Relaxed point defects in NaYTe2 (R-3m)

Each is one defect in a periodic cell, named by the atoms that it adds and removes. Nearby atoms may have rearranged, and its site needn't be the most stable one. Unless it was free, the lattice is the bulk crystal's, which may come from another functional.

One Te vacancy (Na12Te23Y12, charge +2), loosely relaxed in r2SCAN+rVV10:
47
Lattice="-8.8046 2.5417 -7.4231 -2.2011 -8.8958 -7.4231 -11.0057 1.2708 7.4231" pbc="T T T"
Na -11.002 -6.347 -14.838
Y -11.004 -3.529 -11.323
Te -6.669 -6.398 -9.371
Te -13.16 -2.588 -9.386
Te -8.877 -2.573 -9.369
Na -17.6 -5.051 -7.446
Na -4.423 -5.106 -7.442
Na -10.991 -1.252 -7.408
Na -6.626 -1.276 -7.444
Na -13.352 -4.991 -7.304
Na -8.663 -4.998 -7.287
Te -13.344 -0.073 -5.559
Te -8.809 -7.631 -5.482
Te -11.016 -3.808 -5.485
Te -4.346 -7.653 -5.388
Te -19.872 -3.846 -5.364
Te -15.466 -3.814 -5.424
Te -6.545 -3.777 -5.439
Te -8.801 0.069 -5.389
Y -11.257 1.128 -3.923
Y -6.367 1.138 -3.893
Y -15.354 -6.351 -3.679
Y -10.99 -6.341 -3.727
Y -6.605 -6.344 -3.73
Y -13.243 -2.58 -3.697
Y -17.629 -2.549 -3.65
Y -8.798 -2.545 -3.735
Y -15.46 1.262 -3.693
Y -4.383 -2.532 -3.649
Te -8.802 -5.076 -1.974
Te -10.977 -1.211 -2.006
Te -6.623 -1.208 -1.969
Te -13.142 2.536 -2.004
Te -13.185 -5.076 -1.938
Te -15.41 -1.274 -1.943
Te -2.18 -1.256 -1.928
Te -17.596 2.561 -1.939
Na -6.671 -3.848 -0.058
Na -13.142 0.038 -0.112
Na -10.981 -3.813 -0.019
Na -4.398 0.007 0.007
Na -8.805 -0.16 0.118
Te -13.2 -2.405 1.881
Te -15.286 1.215 1.882
Te -10.988 1.287 1.94
Te -8.835 -2.579 1.999
Y -10.983 -1.224 3.74

One Y vacancy (Na12Te24Y11, charge -3), relaxed in r2SCAN+rVV10:
47
Lattice="-8.8046 2.5417 -7.4231 -2.2011 -8.8958 -7.4231 -11.0057 1.2708 7.4231" pbc="T T T"
Y -11.007 -3.813 -11.137
Te -11.014 -6.369 -9.394
Te -6.625 -6.354 -9.402
Te -13.189 -2.557 -9.409
Te -8.809 -2.568 -9.4
Na -17.656 -5.058 -7.521
Na -8.865 -5.124 -7.352
Na -11.011 -1.281 -7.391
Na -13.15 -5.122 -7.329
Te -8.732 -7.66 -5.513
Te -4.38 -7.631 -5.453
Te -19.794 -3.808 -5.459
Te -15.422 -3.824 -5.475
Te -6.586 -3.806 -5.493
Te -10.996 -3.737 -5.514
Te -8.797 0.017 -5.456
Te -13.233 -0.019 -5.422
Y -15.303 -6.357 -3.704
Y -6.704 -6.361 -3.726
Y -13.147 -2.646 -3.716
Y -8.856 -2.634 -3.725
Y -17.591 -2.536 -3.7
Y -4.4 -2.546 -3.714
Y -11.018 1.259 -3.732
Y -6.599 1.262 -3.717
Y -15.466 1.368 -3.717
Te -15.38 -1.258 -2.009
Te -10.991 -1.267 -1.958
Te -6.6 -1.255 -1.987
Te -13.191 2.543 -1.957
Te -13.279 -5.052 -1.916
Te -8.691 -5.028 -1.919
Te -2.215 -1.284 -1.935
Te -17.615 2.457 -1.916
Na -13.141 -7.591 -0.077
Na -10.999 -3.882 -0.103
Na -15.4 -3.812 -0.043
Na -6.58 -3.806 -0.021
Na -17.603 0.005 -0.044
Na -13.232 -0.02 0.007
Na -4.409 -0.002 0.035
Na -8.808 0.058 0.095
Te -8.819 -2.554 1.95
Te -11.118 1.201 1.909
Te -13.205 -2.565 1.978
Te -15.425 1.275 1.978
Y -10.951 -1.186 3.72

One interstitial Te atom (Na12Te25Y12, charge -2), loosely relaxed in r2SCAN+rVV10:
49
Lattice="-8.8046 2.5417 -7.4231 -2.2011 -8.8958 -7.4231 -11.0057 1.2708 7.4231" pbc="T T T"
Na -11.005 -6.357 -14.79
Y -11.018 -3.928 -10.817
Te -6.538 -6.36 -9.321
Te -13.219 -2.451 -9.322
Te -8.775 -2.488 -9.319
Te -11.148 -6.44 -9.139
Na -17.673 -5.059 -7.395
Na -8.782 -5.07 -7.39
Na -4.395 -5.102 -7.424
Na -13.277 -4.977 -7.368
Na -6.618 -1.255 -7.423
Na -10.986 -1.223 -7.371
Na -15.339 -1.233 -7.333
Te -15.452 -3.82 -5.473
Te -6.567 -3.789 -5.5
Te -4.394 -7.683 -5.368
Te -8.726 -7.583 -5.411
Te -10.932 -3.763 -5.41
Te -13.227 -0.008 -5.378
Te -8.852 0.036 -5.367
Te -19.9 -3.863 -5.322
Y -15.413 -6.507 -3.928
Y -4.262 -2.462 -3.886
Y -6.537 -6.284 -3.721
Y -17.717 -2.605 -3.712
Y -13.206 -2.624 -3.727
Y -8.711 -2.519 -3.719
Y -15.478 1.314 -3.728
Y -11.002 1.274 -3.672
Y -10.864 -6.273 -3.469
Y -6.706 1.317 -3.396
Te -15.508 -1.329 -2.052
Te -10.925 -1.372 -1.986
Te -13.256 2.663 -1.986
Te -13.245 -5.099 -1.947
Te -6.53 -1.327 -1.899
Te -2.178 -1.259 -1.879
Te -17.641 2.51 -1.949
Te -8.653 -4.998 -1.845
Na -13.225 -0.008 -0.995
Na -11.015 -3.874 0.028
Na -8.749 -0.117 0.054
Na -4.351 -0.006 0.051
Te -13.22 -0.009 1.721
Te -8.831 -2.576 1.953
Te -10.474 1.579 2.034
Te -13.215 -3.164 2.057
Te -15.953 1.575 2.057
Y -11.141 -1.198 3.493

One interstitial Y atom (Na12Te24Y13, charge +3), relaxed in r2SCAN+rVV10:
49
Lattice="-8.8046 2.5417 -7.4231 -2.2011 -8.8958 -7.4231 -11.0057 1.2708 7.4231" pbc="T T T"
Y -11.052 -3.921 -11.067
Te -6.642 -6.38 -9.446
Te -8.847 -2.567 -9.445
Te -11.079 -6.396 -9.314
Te -13.204 -2.611 -9.298
Na -4.405 -5.758 -7.578
Na -7.199 -0.937 -7.577
Na -8.816 -5.093 -7.508
Na -21.984 -5.059 -7.401
Na -13.212 -5.086 -7.358
Na -17.617 -5.021 -7.438
Na -15.437 -1.287 -7.368
Na -11.015 -1.27 -7.402
Te -8.753 -7.552 -5.512
Te -19.887 -3.853 -5.48
Te -15.428 -3.85 -5.477
Te -10.916 -3.806 -5.513
Te -13.226 -0.008 -5.491
Te -4.422 -7.698 -5.389
Te -6.564 -3.787 -5.42
Te -8.882 0.025 -5.39
Y -17.704 -2.598 -3.81
Y -13.134 -2.591 -3.844
Y -15.417 1.356 -3.84
Y -6.591 -6.413 -3.655
Y -15.318 -6.305 -3.669
Y -10.9 -6.294 -3.711
Y -8.848 -2.503 -3.657
Y -11.087 1.224 -3.669
Y -6.723 1.288 -3.643
Y -4.392 -2.537 -3.266
Te -15.417 -1.281 -2.19
Te -13.122 -5.051 -1.979
Te -8.737 -5.049 -1.956
Te -11.032 -1.334 -1.95
Te -17.542 2.599 -1.977
Te -6.662 -1.233 -1.878
Te -2.112 -1.219 -1.884
Te -13.273 2.544 -1.95
Na -12.599 0.345 -0.084
Na -10.95 -3.858 -0.016
Na -4.407 0.001 0.02
Na -8.805 -0.005 0.065
Y -15.388 -1.254 0.656
Te -8.848 -2.541 1.95
Te -13.226 -2.536 2.017
Te -15.415 1.255 2.023
Te -10.915 1.321 2.056
Y -10.92 -1.22 3.756

Y in place of one Na atom (Na11Te24Y13, charge +2), loosely relaxed in r2SCAN+rVV10:
48
Lattice="-8.8046 2.5417 -7.4231 -2.2011 -8.8958 -7.4231 -11.0057 1.2708 7.4231" pbc="T T T"
Y -11.004 -3.789 -11.124
Te -10.999 -6.353 -9.422
Te -6.614 -6.342 -9.401
Te -13.217 -2.562 -9.409
Te -8.797 -2.561 -9.401
Na -17.523 -5.091 -7.416
Na -13.197 -5.106 -7.424
Na -8.819 -5.089 -7.427
Na -4.441 -5.024 -7.423
Na -11.049 -1.346 -7.43
Te -4.374 -7.642 -5.547
Te -19.839 -3.83 -5.549
Te -6.611 -3.815 -5.469
Te -13.209 -0.001 -5.467
Te -8.806 0.03 -5.547
Te -8.823 -7.639 -5.44
Te -15.392 -3.813 -5.441
Te -11.028 -3.821 -5.441
Y -15.432 -6.346 -3.726
Y -10.999 -6.35 -3.724
Y -6.64 -6.341 -3.71
Y -8.81 -2.584 -3.71
Y -4.433 -2.562 -3.718
Y -17.579 -2.525 -3.708
Y -13.202 -2.502 -3.716
Y -15.371 1.253 -3.716
Y -11.014 1.265 -3.703
Y -6.581 1.259 -3.702
Te -8.803 -5.086 -1.959
Te -15.401 -1.271 -1.957
Te -10.984 -1.264 -1.987
Te -6.618 -1.271 -1.985
Te -13.191 2.551 -1.986
Te -13.207 -5.115 -1.878
Te -2.175 -1.257 -1.879
Te -17.639 2.556 -1.88
Na -6.604 -3.813 -0.001
Na -10.971 -3.735 0.007
Na -17.573 -0.061 -0.002
Na -13.194 0.003 0.002
Na -8.814 0.014 -0.002
Na -4.489 0.01 -0.009
Y -0.002 -0.002 -0.002
Te -13.216 -2.527 1.974
Te -8.796 -2.525 1.984
Te -15.399 1.256 1.974
Te -11.013 1.266 1.995
Y -11.011 -1.298 3.698
